Relaxed surfaces of ZrSi2 (Cmcm)

Miller indices refer to the conventional cell with roughly a = 3.7 Å, b = 14.8 Å, c = 3.7 Å. A slab's termination, or an adsorbate's site, needn't be the most stable one. Unless it was free, the lattice is the bulk crystal's, which may come from another functional.

A (021) slab (12 Si and 6 Zr atoms), relaxed in RPBE:
18
Lattice="3.7193 0 0 1.8596 8.3243 0 0 0 23.9812" pbc="T T F"
Si 3.719 5.864 7.486
Si 3.719 2.035 7.926
Zr 1.86 7.674 8.566
Zr 1.86 4.115 8.777
Si 1.86 1.326 9.439
Si 3.72 6.086 9.827
Si 3.72 3.878 10.788
Si 3.72 0.458 11.182
Zr 1.86 6.04 11.826
Zr 1.86 2.399 12.155
Si 3.719 7.981 12.799
Si 3.719 4.561 13.194
Si 3.719 2.353 14.155
Si 1.86 7.113 14.542
Zr 1.86 4.324 15.205
Zr 1.859 0.766 15.415
Si 3.719 6.405 16.056
Si 3.719 2.575 16.496

A (021) slab with H added as an adsorbate (1 H, 24 Si and 12 Zr atoms), relaxed in RPBE with the first 22 atoms held:
37
Lattice="7.4386 0 0 1.8596 8.3243 0 0 0 23.9812" pbc="T T F"
Si 3.719 5.864 6.236
Si 7.439 5.864 6.236
Si 3.719 2.035 6.676
Si 7.438 2.035 6.676
Zr 1.86 7.674 7.316
Zr 5.579 7.674 7.316
Zr 1.86 4.115 7.527
Zr 5.579 4.115 7.527
Si 1.86 1.326 8.189
Si 5.579 1.326 8.189
Si 3.72 6.086 8.577
Si 7.439 6.086 8.577
Si 3.72 3.878 9.538
Si 7.439 3.878 9.538
Si 3.72 0.458 9.932
Si 7.439 0.458 9.932
Zr 1.86 6.04 10.576
Zr 5.579 6.04 10.576
Zr 1.86 2.399 10.905
Zr 5.579 2.399 10.905
Si 3.719 7.981 11.549
Si 7.438 7.981 11.549
Si 3.718 4.516 11.929
Si 7.437 4.528 11.938
Si 3.721 2.323 12.906
Si 7.437 2.313 12.9
Si 1.822 7.093 13.283
Si 5.61 7.092 13.289
Zr 1.842 4.286 13.956
Zr 5.589 4.283 13.96
Zr 1.861 0.742 14.131
Zr 5.581 0.738 14.161
Si 3.718 6.297 14.658
Si 7.446 6.371 14.844
Si 3.713 2.54 15.249
Si 7.444 2.55 15.242
H 3.718 7.36 15.798

A (021) slab with H added as an adsorbate (1 H, 24 Si and 12 Zr atoms), relaxed in RPBE with the first 22 atoms held:
37
Lattice="7.4386 0 0 1.8596 8.3243 0 0 0 23.9812" pbc="T T F"
Si 3.719 5.864 6.236
Si 7.439 5.864 6.236
Si 3.719 2.035 6.676
Si 7.438 2.035 6.676
Zr 1.86 7.674 7.316
Zr 5.579 7.674 7.316
Zr 1.86 4.115 7.527
Zr 5.579 4.115 7.527
Si 1.86 1.326 8.189
Si 5.579 1.326 8.189
Si 3.72 6.086 8.577
Si 7.439 6.086 8.577
Si 3.72 3.878 9.538
Si 7.439 3.878 9.538
Si 3.72 0.458 9.932
Si 7.439 0.458 9.932
Zr 1.86 6.04 10.576
Zr 5.579 6.04 10.576
Zr 1.86 2.399 10.905
Zr 5.579 2.399 10.905
Si 3.719 7.981 11.549
Si 7.438 7.981 11.549
Si 3.719 4.553 11.934
Si 7.437 4.562 11.962
Si 3.719 2.343 12.908
Si 7.439 2.348 12.914
Si 1.859 7.103 13.282
Si 5.577 7.109 13.305
Zr 1.887 4.328 13.967
Zr 5.543 4.328 13.969
Zr 1.862 0.76 14.13
Zr 5.581 0.756 14.128
Si 3.715 6.411 14.813
Si 7.451 6.411 14.821
Si 3.72 2.558 15.254
Si 7.438 2.773 15.287
H 7.437 1.151 15.493
